Relaxed structures: Fm-3m SrTe(100) on Fm-3m CaO(100)

5 cells of SrTe(100) on 10 of CaO(100), with [031] along [01-2]; the film is strained by +1.5% and +1.5% in the plane and −0.2% along its normal. The learned potential PET-MAD placed the film on the substrate, for up to three pairs of terminations. DFT then relaxed up to 6 Å on each side of the interface, with the rest of the substrate held and the rest of the film rigid, and the same atoms of each slab alone.

The interface (80 Ca, 80 O, 30 Sr and 30 Te atoms), relaxed in r2SCAN+rVV10:
220
Lattice="3.3892 10.1675 0 -10.1675 3.3892 0 0 0 50.4" pbc="T T F"
Ca -1.694 1.692 6.923
Ca -8.472 5.081 6.923
Ca -5.083 5.081 6.923
Ca -1.694 5.081 6.923
Ca -8.472 8.47 6.923
Ca -5.083 8.47 6.923
Ca -1.694 8.47 6.923
Ca 1.696 8.47 6.923
Ca -5.083 11.859 6.923
Ca -1.694 11.859 6.923
O -6.779 3.386 6.954
O -3.39 3.386 6.954
O -0.001 3.386 6.954
O -6.779 6.775 6.954
O -3.39 6.775 6.954
O -0.001 6.775 6.954
O -6.779 10.165 6.954
O -3.39 10.165 6.954
O -0.001 10.165 6.954
O 3.389 10.165 6.954
Ca 0.001 -0.001 9.289
O -5.085 1.694 9.299
O -1.695 1.694 9.299
Ca -6.778 3.388 9.289
Ca -3.389 3.388 9.289
Ca 0.001 3.388 9.289
O -8.474 5.084 9.299
O -5.085 5.084 9.299
O -1.695 5.084 9.299
O 1.694 5.084 9.299
Ca -6.778 6.777 9.289
Ca -3.389 6.777 9.289
Ca 0.001 6.777 9.289
O -5.085 8.473 9.299
O -1.695 8.473 9.299
O 1.694 8.473 9.299
Ca -6.778 10.166 9.289
Ca -3.389 10.166 9.289
Ca 0.001 10.166 9.289
O -5.085 11.862 9.299
O 0 0 11.681
Ca -5.084 1.695 11.681
Ca -1.695 1.695 11.681
O -6.778 3.389 11.681
O -3.389 3.389 11.681
O 0 3.389 11.681
Ca -8.473 5.084 11.681
Ca -5.084 5.084 11.681
Ca -1.695 5.084 11.681
Ca 1.695 5.084 11.681
O -6.778 6.778 11.681
O -3.389 6.778 11.681
O 0 6.778 11.681
Ca -5.084 8.473 11.681
Ca -1.695 8.473 11.681
Ca 1.695 8.473 11.681
O -6.778 10.168 11.681
O -3.389 10.168 11.681
O 0 10.167 11.681
Ca -5.084 11.862 11.681
Ca 0 0 14.077
O -5.084 1.695 14.077
O -1.695 1.695 14.077
Ca -6.778 3.389 14.077
Ca -3.389 3.389 14.077
Ca 0 3.389 14.077
O -8.473 5.084 14.077
O -5.084 5.084 14.077
O -1.695 5.084 14.077
O 1.695 5.084 14.077
Ca -6.778 6.778 14.077
Ca -3.389 6.778 14.077
Ca 0 6.778 14.077
O -5.084 8.473 14.077
O -1.695 8.473 14.077
O 1.695 8.473 14.077
Ca -6.778 10.168 14.077
Ca -3.389 10.168 14.077
Ca 0 10.167 14.077
O -5.084 11.862 14.077
O 0 0 16.474
Ca -5.084 1.695 16.474
Ca -1.695 1.695 16.474
O -6.778 3.389 16.474
O -3.389 3.389 16.474
O 0 3.389 16.474
Ca -8.473 5.084 16.474
Ca -5.084 5.084 16.474
Ca -1.695 5.084 16.474
Ca 1.695 5.084 16.474
O -6.778 6.778 16.474
O -3.389 6.778 16.474
O 0 6.778 16.474
Ca -5.084 8.473 16.474
Ca -1.695 8.473 16.474
Ca 1.695 8.473 16.474
O -6.778 10.168 16.474
O -3.389 10.168 16.474
O 0 10.167 16.474
Ca -5.084 11.862 16.474
Ca 0 0 18.87
O -5.084 1.695 18.87
O -1.695 1.695 18.87
Ca -6.778 3.389 18.87
Ca -3.389 3.389 18.87
Ca 0 3.389 18.87
O -8.473 5.084 18.87
O -5.084 5.084 18.87
O -1.695 5.084 18.87
O 1.695 5.084 18.87
Ca -6.778 6.778 18.87
Ca -3.389 6.778 18.87
Ca 0 6.778 18.87
O -5.084 8.473 18.87
O -1.695 8.473 18.87
O 1.695 8.473 18.87
Ca -6.778 10.168 18.87
Ca -3.389 10.168 18.87
Ca 0 10.167 18.87
O -5.084 11.862 18.87
O -0.006 0.013 21.245
O -6.773 3.401 21.185
Ca -8.469 5.107 21.25
Ca -5.065 5.087 21.238
O -3.392 10.151 21.209
Ca -1.681 11.847 21.187
Ca -5.101 11.868 21.183
Ca -1.686 1.692 21.278
O -3.354 3.399 21.267
Ca -1.689 5.075 21.304
O -6.793 6.805 21.282
O -3.36 6.754 21.3
Ca -8.468 8.485 21.308
Ca -5.09 8.469 21.252
Ca -1.699 8.455 21.295
Ca 1.681 8.479 21.301
O -0.002 10.148 21.264
O -6.815 10.162 21.28
O 0.011 3.436 21.352
O -0.005 6.743 21.388
O -1.737 11.843 23.423
O -5.058 11.904 23.416
Ca -6.764 3.352 23.456
O -5.089 5.025 23.513
O -5.077 8.511 23.534
Ca -3.423 10.224 23.51
O -1.682 1.658 23.591
Ca -3.469 3.305 23.641
Ca -10.107 3.393 23.596
O -8.402 5.06 23.551
Ca -0.051 10.206 23.644
Ca -6.706 6.729 23.674
Ca -3.458 6.796 23.715
O -1.769 8.507 23.667
O 1.697 8.539 23.664
Ca -6.692 10.252 23.665
Ca 0.025 3.298 23.793
Ca 0.002 6.852 23.845
O -1.763 5.002 24.095
O -8.363 8.509 24.082
Sr -2.128 4.687 26.626
Sr -7.835 8.595 26.624
Te -4.249 1.873 26.795
Te -4.973 6.631 26.817
Te -5.617 11.331 26.801
Te 0.438 2.47 26.921
Te -0.192 7.348 26.999
Sr -2.877 9.274 26.992
Sr 1.827 9.963 26.98
Sr -6.985 3.933 27.063
Te -2.25 4.596 30.144
Te -7.662 8.622 30.142
Sr -4.232 1.893 30.164
Sr 0.446 2.583 30.207
Te -6.994 3.887 30.234
Sr -4.948 6.621 30.166
Sr -0.189 7.247 30.242
Te -2.897 9.335 30.214
Te 1.837 9.992 30.219
Sr -5.654 11.307 30.166
Te -4.271 1.864 33.514
Te 0.474 2.541 33.514
Sr -6.983 3.897 33.514
Sr -2.238 4.575 33.514
Te -4.949 6.609 33.514
Te -0.204 7.286 33.514
Sr -7.66 8.642 33.514
Sr -2.916 9.32 33.514
Sr 1.829 9.998 33.514
Te -5.627 11.353 33.514
Sr -4.271 1.864 36.846
Sr 0.474 2.541 36.846
Te -6.983 3.897 36.846
Te -2.238 4.575 36.846
Sr -4.949 6.609 36.846
Sr -0.204 7.286 36.846
Te -7.66 8.642 36.846
Te -2.916 9.32 36.846
Te 1.829 9.998 36.846
Sr -5.627 11.353 36.846
Te -4.269 1.865 40.141
Te 0.476 2.543 40.141
Te -4.947 6.61 40.141
Te -0.202 7.287 40.141
Te -5.625 11.354 40.141
Sr -6.975 3.9 40.183
Sr -2.23 4.578 40.183
Sr -7.653 8.645 40.183
Sr -2.908 9.323 40.183
Sr 1.837 10 40.183
Sr -4.266 1.862 43.386
Sr 0.479 2.54 43.386
Sr -4.943 6.607 43.386
Sr -0.198 7.285 43.386
Sr -5.621 11.352 43.386
Te -6.98 3.897 43.509
Te -2.235 4.574 43.509
Te -7.657 8.642 43.509
Te -2.913 9.319 43.509
Te 1.832 9.997 43.509

The strained slab of Fm-3m SrTe(100) alone (30 Sr and 30 Te atoms), relaxed in r2SCAN+rVV10:
60
Lattice="3.3892 10.1675 0 -10.1675 3.3892 0 0 0 30.24" pbc="T T F"
Te -4.263 1.865 6.791
Te 0.482 2.544 6.791
Te -4.941 6.611 6.791
Te -0.196 7.288 6.791
Te -5.619 11.356 6.791
Sr -6.97 3.897 6.916
Sr -2.226 4.576 6.914
Sr -7.65 8.642 6.914
Sr -2.905 9.319 6.916
Sr 1.841 9.999 6.915
Sr -4.263 1.867 10.117
Sr 0.482 2.544 10.117
Sr -4.941 6.612 10.117
Sr -0.197 7.289 10.118
Sr -5.62 11.355 10.117
Te -6.977 3.901 10.158
Te -2.232 4.579 10.157
Te -7.656 8.646 10.157
Te -2.91 9.323 10.158
Te 1.835 10.001 10.158
Te -4.267 1.868 13.455
Te 0.478 2.545 13.455
Sr -6.978 3.901 13.455
Sr -2.233 4.579 13.455
Te -4.944 6.612 13.455
Te -0.199 7.29 13.455
Sr -7.656 8.646 13.455
Sr -2.911 9.324 13.455
Sr 1.834 10.002 13.455
Te -5.622 11.357 13.455
Sr -4.267 1.868 16.787
Sr 0.478 2.545 16.787
Te -6.978 3.901 16.787
Te -2.233 4.579 16.787
Sr -4.944 6.612 16.787
Sr -0.199 7.29 16.787
Te -7.656 8.646 16.787
Te -2.911 9.324 16.787
Te 1.834 10.002 16.787
Sr -5.622 11.357 16.787
Te -4.264 1.869 20.082
Te 0.481 2.546 20.082
Sr -6.97 3.904 20.123
Sr -2.225 4.582 20.123
Te -4.942 6.614 20.082
Te -0.197 7.291 20.082
Sr -7.648 8.649 20.123
Sr -2.903 9.326 20.123
Sr 1.842 10.004 20.123
Te -5.62 11.358 20.082
Sr -4.261 1.866 23.327
Sr 0.484 2.544 23.327
Sr -4.939 6.611 23.327
Sr -0.194 7.289 23.327
Sr -5.616 11.356 23.327
Te -6.975 3.9 23.45
Te -2.23 4.578 23.45
Te -7.653 8.645 23.45
Te -2.908 9.323 23.45
Te 1.837 10.001 23.45
